Relaxed structures from a DFT study of interstitial B at the Frank partial of interstitial type in Si (Fd-3m)

They can include metastable forms and reference structures, such as a clean host or a free molecule. Learned potentials proposed many of the starting structures, and made any amorphous part.

The defect in the dipole's cell (BSi624, charge -1), relaxed in r2SCAN:
625
Lattice="20.0514 -20.3168 -0.0005 20.2121 20.3168 -0.0013 0 0 15.3992" pbc="T T T"
Si 25.353 -12.398 0.02
Si 18.65 -9.758 0.022
Si 14.118 -9.162 0.009
Si 20.899 -9.007 0.039
Si 14.138 -6.77 0.044
Si 23.333 5.92 0.046
Si 25.565 6.803 0.013
Si 18.799 9.022 0.031
Si 21.046 9.775 0.009
Si 14.333 12.4 0.017
Si 25.37 -10.056 0.054
Si 27.655 -9.531 0.096
Si 27.652 -7.152 0.106
Si 20.932 -6.653 0.074
Si 29.916 -6.574 0.117
Si 23.214 -5.963 0.091
Si 16.373 -5.897 0.066
Si 29.931 -4.187 0.144
Si 23.274 -3.579 0.127
Si 16.39 -3.517 0.113
Si 25.572 -2.872 0.144
Si 11.803 -2.811 0.12
Si 18.67 -2.737 0.118
Si 21.044 2.753 0.106
Si 23.321 3.539 0.086
Si 16.455 3.603 0.128
Si 16.497 5.978 0.09
Si 9.778 6.559 0.127
Si 18.776 6.67 0.066
Si 12.043 7.138 0.112
Si 12.039 9.518 0.094
Si 14.322 10.056 0.053
Si 18.724 -0.364 0.176
Si 25.566 -0.429 0.209
Si 21.002 0.38 0.164
Si 14.168 2.892 0.16
Si 9.757 4.163 0.174
Si 14.18 0.471 0.273
Si 11.918 -0.295 0.425
Si 29.806 0.269 0.795
Si 8.297 -1.336 1.476
Si 33.562 -1.123 1.545
Si 6.009 -1.134 1.603
Si 33.57 1.138 1.641
Si 35.714 -1.915 1.711
Si 5.948 1.127 1.66
Si 3.837 1.956 1.747
Si 22.079 18.353 1.74
Si 19.726 -19.145 1.763
Si 6.384 -4.762 1.842
Si 8.504 -3.631 1.842
Si 37.786 1.974 1.754
Si 22.125 16.012 1.836
Si 19.931 19.161 1.759
Si 24.113 -16.062 1.875
Si 17.55 -16 1.852
Si 19.745 -15.205 1.865
Si 26.44 -13.254 1.944
Si 13.089 -13.166 1.886
Si 19.75 -12.874 1.905
Si 15.271 -12.211 1.902
Si 21.985 -12.145 1.922
Si 15.279 -9.859 1.933
Si 10.811 -9.571 1.897
Si 10.858 -7.192 1.891
Si 33.311 -4.717 1.888
Si 35.603 -4.226 1.867
Si 6.358 4.738 1.901
Si 33.322 4.838 1.868
Si 26.724 6.058 1.943
Si 28.847 7.217 1.896
Si 22.196 9.036 1.936
Si 28.889 9.597 1.893
Si 24.423 9.898 1.914
Si 17.703 12.156 1.915
Si 24.429 12.254 1.883
Si 19.936 12.887 1.894
Si 26.613 13.23 1.866
Si 13.246 13.269 1.936
Si 19.93 15.219 1.855
Si 28.741 -10.447 2.025
Si 22.012 -9.809 1.96
Si 24.288 -9.182 1.981
Si 17.507 -9.009 1.95
Si 31.003 -7.509 2.029
Si 24.32 -6.817 2.012
Si 17.527 -6.649 1.987
Si 26.602 -6.2 2.034
Si 12.981 -6.03 1.973
Si 19.79 -5.876 2.002
Si 12.972 -3.593 2.034
Si 19.828 -3.512 2.038
Si 22.119 -2.781 2.049
Si 15.234 -2.736 2.045
Si 31.336 1.529 1.997
Si 24.482 2.759 2.015
Si 19.891 3.53 2.029
Si 26.738 3.62 1.969
Si 31.179 3.809 1.95
Si 19.92 5.895 1.992
Si 13.11 6.203 2.04
Si 22.182 6.673 1.97
Si 15.39 6.825 2.012
Si 8.693 7.492 2.038
Si 15.41 9.188 1.978
Si 17.685 9.82 1.953
Si 10.957 10.433 2.022
Si 26.656 -3.79 2.073
Si 22.16 -0.403 2.088
Si 17.582 0.422 2.109
Si 24.437 0.361 2.125
Si 17.602 2.798 2.054
Si 10.792 3.155 2.133
Si 13.072 3.797 2.076
Si 28.969 -3.285 2.182
Si 15.313 -0.341 2.169
Si 10.876 0.718 2.426
Si 29.242 -0.952 2.682
Si 8.822 -0.066 3.339
Si 5.03 -1.923 3.55
Si 32.69 -1.608 3.639
Si 36.776 -1.147 3.644
Si 7.146 1.596 3.581
Si 34.626 1.925 3.562
Si 20.746 -18.343 3.69
Si 2.875 -1.155 3.652
Si 2.834 1.157 3.67
Si 36.784 1.169 3.673
Si 18.879 18.362 3.666
Si 20.825 -16.001 3.784
Si 23.042 -15.264 3.803
Si 16.459 -15.231 3.785
Si 23.076 -12.95 3.844
Si 16.429 -12.907 3.821
Si 18.642 -12.099 3.834
Si 11.955 -10.219 3.83
Si 9.709 -6.536 3.806
Si 5.179 -4.213 3.758
Si 9.728 -4.146 3.79
Si 32.27 -3.876 3.845
Si 31.064 0.039 3.767
Si 7.442 3.88 3.822
Si 34.505 4.221 3.775
Si 32.122 7.738 3.817
Si 25.581 9.188 3.841
Si 27.741 10.258 3.818
Si 21.049 12.115 3.821
Si 27.784 12.621 3.796
Si 23.261 12.926 3.804
Si 16.61 12.966 3.833
Si 23.222 15.247 3.766
Si 16.634 15.282 3.79
Si 18.849 16.018 3.772
Si 25.356 -12.394 3.869
Si 25.375 -10.051 3.904
Si 18.652 -9.757 3.871
Si 27.66 -9.523 3.946
Si 14.119 -9.157 3.862
Si 20.901 -9.007 3.888
Si 14.138 -6.766 3.896
Si 20.932 -6.655 3.923
Si 23.213 -5.966 3.938
Si 16.375 -5.895 3.916
Si 27.923 2.831 3.901
Si 23.327 3.534 3.938
Si 29.939 4.247 3.862
Si 23.334 5.916 3.897
Si 16.498 5.979 3.939
Si 29.968 6.615 3.85
Si 18.777 6.67 3.915
Si 25.567 6.795 3.868
Si 18.799 9.021 3.88
Si 12.041 9.515 3.945
Si 21.047 9.774 3.858
Si 14.322 10.057 3.899
Si 14.333 12.401 3.86
Si 27.668 -7.141 3.96
Si 29.947 -6.612 3.997
Si 23.265 -3.588 3.971
Si 16.391 -3.515 3.962
Si 25.554 -2.88 3.993
Si 11.802 -2.811 3.969
Si 18.672 -2.736 3.966
Si 18.73 -0.364 4.023
Si 21.011 0.379 4.009
Si 21.048 2.752 3.955
Si 14.169 2.892 4.009
Si 16.456 3.603 3.977
Si 9.756 4.161 4.024
Si 9.777 6.557 3.977
Si 12.042 7.136 3.962
Si 29.972 -4.241 4.067
Si 25.593 -0.455 4.057
Si 14.179 0.471 4.121
Si 27.887 0.291 4.166
Si 11.916 -0.295 4.274
Si 8.295 -1.336 5.326
Si 6.007 -1.133 5.452
Si 5.942 1.127 5.511
Si 33.769 1.149 5.536
Si 19.734 -19.146 5.613
Si 35.917 -1.958 5.639
Si 33.832 -1.116 5.573
Si 31.499 1.373 5.607
Si 3.83 1.955 5.599
Si 37.8 1.978 5.607
Si 22.062 18.357 5.577
Si 19.908 19.159 5.593
Si 24.112 -16.063 5.725
Si 17.556 -15.996 5.703
Si 19.751 -15.204 5.715
Si 13.086 -13.201 5.734
Si 10.857 -7.185 5.744
Si 6.384 -4.763 5.693
Si 35.638 -4.252 5.731
Si 8.504 -3.631 5.692
Si 31.195 3.677 5.733
Si 6.357 4.738 5.75
Si 33.315 4.79 5.714
Si 24.43 12.253 5.732
Si 19.934 12.889 5.74
Si 26.614 13.228 5.719
Si 19.929 15.221 5.702
Si 22.122 16.016 5.682
Si 26.44 -13.254 5.793
Si 19.753 -12.872 5.755
Si 15.267 -12.227 5.751
Si 21.988 -12.144 5.772
Si 15.277 -9.87 5.782
Si 22.014 -9.808 5.81
Si 10.809 -9.561 5.753
Si 24.289 -9.181 5.83
Si 17.505 -9.015 5.799
Si 17.525 -6.653 5.836
Si 12.98 -6.027 5.824
Si 33.346 -4.745 5.759
Si 26.745 3.604 5.829
Si 19.92 5.894 5.841
Si 26.722 6.051 5.796
Si 22.183 6.672 5.82
Si 28.823 7.254 5.771
Si 22.196 9.035 5.785
Si 15.41 9.189 5.826
Si 28.879 9.623 5.758
Si 17.683 9.822 5.8
Si 24.424 9.895 5.764
Si 17.701 12.159 5.762
Si 13.264 13.247 5.798
Si 28.743 -10.446 5.875
Si 31.019 -7.53 5.901
Si 24.317 -6.816 5.861
Si 26.599 -6.199 5.884
Si 19.789 -5.879 5.85
Si 26.642 -3.788 5.915
Si 12.971 -3.591 5.884
Si 19.826 -3.514 5.886
Si 22.116 -2.785 5.896
Si 15.233 -2.735 5.894
Si 22.161 -0.407 5.935
Si 17.602 2.798 5.902
Si 24.484 2.75 5.867
Si 19.891 3.53 5.877
Si 13.072 3.796 5.925
Si 13.11 6.201 5.889
Si 15.389 6.825 5.86
Si 8.693 7.492 5.887
Si 10.964 10.418 5.883
Si 28.921 -3.15 5.973
Si 15.313 -0.34 6.017
Si 17.582 0.421 5.955
Si 24.44 0.351 5.965
Si 10.792 3.154 5.982
Si 28.852 -0.69 6.218
Si 10.876 0.717 6.275
Si 8.821 -0.065 7.188
Si 30.851 0.046 7.343
Si 5.02 -1.92 7.395
Si 32.553 -1.595 7.443
Si 7.144 1.596 7.43
Si 2.861 -1.157 7.498
Si 2.827 1.156 7.526
Si 34.708 1.951 7.472
Si 20.738 -18.345 7.551
Si 20.824 -16.002 7.637
Si 16.47 -15.224 7.636
Si 5.177 -4.208 7.607
Si 9.727 -4.145 7.642
Si 36.885 -1.142 7.562
Si 36.848 1.171 7.551
Si 34.516 4.239 7.632
Si 23.256 12.935 7.647
Si 23.219 15.254 7.612
Si 18.863 16.012 7.632
Si 18.959 18.353 7.557
Si 23.042 -15.265 7.653
Si 23.076 -12.951 7.695
Si 16.434 -12.903 7.672
Si 25.355 -12.395 7.719
Si 18.645 -12.096 7.684
Si 11.957 -10.228 7.676
Si 18.652 -9.756 7.721
Si 14.118 -9.162 7.71
Si 20.9 -9.008 7.737
Si 14.137 -6.77 7.744
Si 9.708 -6.534 7.659
Si 32.26 -3.881 7.675
Si 7.441 3.88 7.671
Si 29.967 4.181 7.669
Si 23.332 5.913 7.748
Si 29.985 6.57 7.671
Si 25.565 6.791 7.72
Si 32.123 7.724 7.66
Si 18.797 9.023 7.727
Si 25.579 9.187 7.692
Si 21.043 9.777 7.705
Si 27.737 10.264 7.683
Si 21.046 12.118 7.669
Si 14.343 12.391 7.723
Si 27.782 12.626 7.655
Si 16.62 12.954 7.694
Si 16.649 15.268 7.658
Si 25.374 -10.051 7.753
Si 27.659 -9.524 7.794
Si 27.66 -7.141 7.807
Si 20.928 -6.657 7.772
Si 29.927 -6.568 7.821
Si 23.208 -5.969 7.788
Si 16.373 -5.898 7.765
Si 23.253 -3.592 7.821
Si 16.389 -3.517 7.811
Si 25.539 -2.883 7.844
Si 11.802 -2.811 7.82
Si 18.668 -2.738 7.814
Si 21.045 2.751 7.804
Si 27.9 2.83 7.777
Si 23.325 3.53 7.788
Si 16.454 3.602 7.824
Si 16.496 5.978 7.787
Si 9.777 6.556 7.827
Si 18.774 6.671 7.762
Si 12.044 7.129 7.815
Si 12.044 9.506 7.802
Si 14.326 10.049 7.755
Si 29.946 -4.17 7.862
Si 25.534 -0.458 7.937
Si 18.726 -0.365 7.869
Si 21.006 0.377 7.855
Si 14.168 2.891 7.858
Si 9.755 4.16 7.873
Si 27.795 0.303 8.048
Si 14.179 0.471 7.97
Si 11.917 -0.296 8.123
Si 8.289 -1.334 9.174
Si 6 -1.133 9.3
Si 33.672 1.145 9.339
Si 31.383 1.343 9.274
Si 33.733 -1.119 9.376
Si 5.943 1.128 9.361
Si 22.096 18.353 9.449
Si 19.742 -19.145 9.488
Si 6.381 -4.755 9.543
Si 8.502 -3.627 9.542
Si 35.843 -1.947 9.463
Si 3.831 1.955 9.451
Si 37.807 1.979 9.497
Si 22.129 16.012 9.539
Si 19.954 19.161 9.478
Si 24.112 -16.063 9.576
Si 17.556 -15.995 9.56
Si 19.75 -15.204 9.568
Si 26.44 -13.255 9.643
Si 13.08 -13.209 9.582
Si 19.751 -12.873 9.607
Si 15.262 -12.232 9.599
Si 21.986 -12.146 9.623
Si 15.273 -9.875 9.631
Si 10.811 -9.574 9.6
Si 17.501 -9.019 9.649
Si 10.858 -7.194 9.592
Si 33.328 -4.737 9.607
Si 35.623 -4.248 9.576
Si 31.187 3.648 9.569
Si 6.357 4.737 9.6
Si 33.304 4.782 9.563
Si 26.719 6.054 9.648
Si 28.849 7.205 9.613
Si 22.19 9.039 9.632
Si 28.891 9.588 9.601
Si 24.411 9.915 9.6
Si 17.708 12.151 9.62
Si 24.422 12.268 9.574
Si 19.94 12.885 9.596
Si 26.608 13.239 9.569
Si 13.254 13.254 9.643
Si 19.937 15.216 9.56
Si 28.741 -10.447 9.723
Si 22.01 -9.811 9.66
Si 24.285 -9.185 9.68
Si 31.003 -7.506 9.731
Si 24.31 -6.822 9.71
Si 17.521 -6.657 9.686
Si 26.59 -6.206 9.732
Si 12.981 -6.031 9.673
Si 19.783 -5.883 9.7
Si 12.972 -3.594 9.735
Si 19.817 -3.519 9.736
Si 22.103 -2.789 9.747
Si 15.234 -2.737 9.745
Si 24.474 2.749 9.721
Si 19.884 3.531 9.723
Si 26.734 3.612 9.694
Si 19.914 5.896 9.689
Si 13.111 6.198 9.742
Si 22.174 6.676 9.665
Si 15.39 6.821 9.712
Si 8.693 7.492 9.736
Si 15.413 9.184 9.68
Si 17.687 9.816 9.654
Si 10.957 10.434 9.723
Si 26.629 -3.799 9.759
Si 28.908 -3.159 9.805
Si 22.131 -0.411 9.792
Si 24.395 0.348 9.835
Si 17.58 0.421 9.804
Si 17.598 2.798 9.751
Si 10.792 3.153 9.832
Si 13.072 3.793 9.776
Si 15.312 -0.342 9.866
Si 28.845 -0.716 10.001
Si 10.876 0.716 10.124
Si 8.822 -0.066 11.036
Si 30.831 0.076 11.111
Si 5.036 -1.92 11.255
Si 32.525 -1.584 11.286
Si 7.148 1.597 11.279
Si 34.583 1.924 11.317
Si 20.752 -18.343 11.413
Si 2.882 -1.155 11.365
Si 36.828 -1.145 11.391
Si 2.839 1.157 11.383
Si 36.753 1.169 11.395
Si 18.917 18.358 11.395
Si 20.825 -16.001 11.49
Si 23.042 -15.265 11.505
Si 16.452 -15.234 11.487
Si 23.074 -12.952 11.545
Si 16.422 -12.912 11.522
Si 18.635 -12.104 11.534
Si 11.958 -10.236 11.526
Si 9.708 -6.533 11.504
Si 5.179 -4.209 11.461
Si 9.728 -4.144 11.489
Si 32.241 -3.872 11.524
Si 7.442 3.881 11.521
Si 29.986 4.122 11.538
Si 34.495 4.221 11.483
Si 30.005 6.527 11.527
Si 25.54 6.844 11.537
Si 32.124 7.714 11.511
Si 25.567 9.221 11.522
Si 27.74 10.263 11.516
Si 21.05 12.115 11.524
Si 27.784 12.625 11.495
Si 23.261 12.927 11.504
Si 16.614 12.957 11.54
Si 23.223 15.248 11.469
Si 16.64 15.271 11.503
Si 18.855 16.014 11.479
Si 25.354 -12.397 11.569
Si 25.37 -10.055 11.603
Si 18.646 -9.763 11.571
Si 27.656 -9.528 11.643
Si 14.117 -9.166 11.56
Si 20.894 -9.015 11.587
Si 14.138 -6.773 11.595
Si 20.921 -6.664 11.622
Si 23.198 -5.978 11.638
Si 16.373 -5.899 11.616
Si 27.896 2.813 11.618
Si 23.307 3.541 11.63
Si 23.323 5.925 11.591
Si 16.497 5.977 11.64
Si 18.776 6.669 11.615
Si 18.799 9.02 11.582
Si 12.04 9.517 11.645
Si 21.046 9.774 11.558
Si 14.324 10.051 11.601
Si 14.336 12.393 11.568
Si 27.652 -7.148 11.655
Si 29.919 -6.571 11.664
Si 29.927 -4.179 11.705
Si 23.242 -3.602 11.668
Si 16.389 -3.519 11.663
Si 25.523 -2.902 11.69
Si 11.803 -2.811 11.669
Si 18.669 -2.738 11.668
Si 18.716 -0.365 11.723
Si 20.99 0.38 11.71
Si 21.034 2.754 11.651
Si 14.169 2.891 11.709
Si 16.455 3.602 11.677
Si 9.756 4.161 11.723
Si 9.777 6.557 11.676
Si 12.042 7.136 11.662
Si 25.526 -0.477 11.776
Si 27.791 0.25 11.822
Si 14.181 0.47 11.821
Si 11.918 -0.295 11.973
Si 8.302 -1.335 13.027
Si 6.015 -1.133 13.156
Si 33.714 -1.131 13.225
Si 5.953 1.128 13.214
Si 33.558 1.129 13.207
Si 19.714 -19.146 13.324
Si 35.827 -1.946 13.313
Si 31.228 1.126 13.252
Si 3.843 1.957 13.303
Si 37.771 1.974 13.324
Si 22.075 18.354 13.293
Si 19.925 19.16 13.317
Si 24.114 -16.061 13.426
Si 17.545 -16 13.407
Si 19.741 -15.209 13.418
Si 13.067 -13.241 13.432
Si 15.25 -12.245 13.45
Si 10.811 -9.565 13.444
Si 10.857 -7.188 13.439
Si 6.386 -4.762 13.394
Si 33.321 -4.736 13.448
Si 35.616 -4.248 13.422
Si 8.505 -3.631 13.392
Si 31.177 3.499 13.448
Si 26.68 3.736 13.447
Si 33.268 4.738 13.411
Si 26.696 6.133 13.448
Si 28.85 7.227 13.438
Si 28.891 9.602 13.439
Si 24.429 12.256 13.433
Si 19.936 12.887 13.445
Si 26.614 13.23 13.417
Si 19.93 15.219 13.408
Si 22.124 16.013 13.388
Si 26.441 -13.254 13.493
Si 19.744 -12.878 13.456
Si 21.979 -12.153 13.472
Si 15.269 -9.884 13.482
Si 22.001 -9.82 13.51
Si 24.274 -9.2 13.531
Si 17.499 -9.022 13.499
Si 17.523 -6.658 13.537
Si 12.981 -6.029 13.522
Si 6.359 4.739 13.45
Si 19.918 5.895 13.542
Si 22.179 6.675 13.519
Si 22.195 9.037 13.485
Si 15.41 9.188 13.529
Si 17.684 9.82 13.504
Si 24.421 9.9 13.462
Si 17.702 12.157 13.469
Si 13.251 13.255 13.489
Si 28.74 -10.446 13.573
Si 31 -7.504 13.578
Si 24.293 -6.842 13.56
Si 26.566 -6.238 13.583
Si 19.786 -5.882 13.552
Si 26.588 -3.846 13.604
Si 12.971 -3.593 13.584
Si 19.826 -3.516 13.589
Si 28.837 -3.206 13.639
Si 22.116 -2.784 13.601
Si 15.233 -2.736 13.595
Si 22.136 -0.404 13.637
Si 17.6 2.798 13.604
Si 24.465 2.769 13.553
Si 19.887 3.531 13.578
Si 13.073 3.797 13.625
Si 13.11 6.203 13.589
Si 15.39 6.825 13.562
Si 8.693 7.493 13.586
Si 10.956 10.437 13.571
Si 28.872 -0.785 13.709
Si 15.311 -0.341 13.719
Si 17.578 0.421 13.659
Si 24.402 0.361 13.671
Si 10.793 3.155 13.683
Si 10.88 0.718 13.975
B 30.678 -0.354 14.522
Si 8.829 -0.066 14.889
Si 32.285 -1.535 14.988
Si 5.03 -1.922 15.1
Si 7.154 1.597 15.132
Si 34.569 1.925 15.138
Si 20.744 -18.344 15.244
Si 2.874 -1.156 15.205
Si 36.82 -1.142 15.236
Si 2.833 1.156 15.223
Si 36.742 1.17 15.234
Si 18.909 18.358 15.246
Si 20.823 -16.002 15.336
Si 16.446 -15.234 15.336
Si 5.179 -4.211 15.308
Si 9.729 -4.147 15.34
Si 32.236 -3.844 15.344
Si 27.685 0.599 15.291
Si 27.817 3.004 15.34
Si 34.487 4.222 15.326
Si 27.786 12.619 15.346
Si 23.222 15.248 15.316
Si 18.849 16.015 15.328
Si 23.04 -15.265 15.353
Si 23.073 -12.953 15.394
Si 16.422 -12.91 15.371
Si 18.636 -12.1 15.384
Si 11.956 -10.226 15.37
Si 9.709 -6.536 15.355
Si 7.444 3.882 15.372
Si 29.986 4.169 15.36
Si 29.997 6.559 15.36
Si 32.124 7.728 15.354
Si 25.579 9.192 15.39
Si 27.743 10.255 15.366
Si 21.049 12.116 15.372
Si 23.261 12.927 15.354
Si 16.611 12.963 15.391
Si 16.632 15.279 15.353
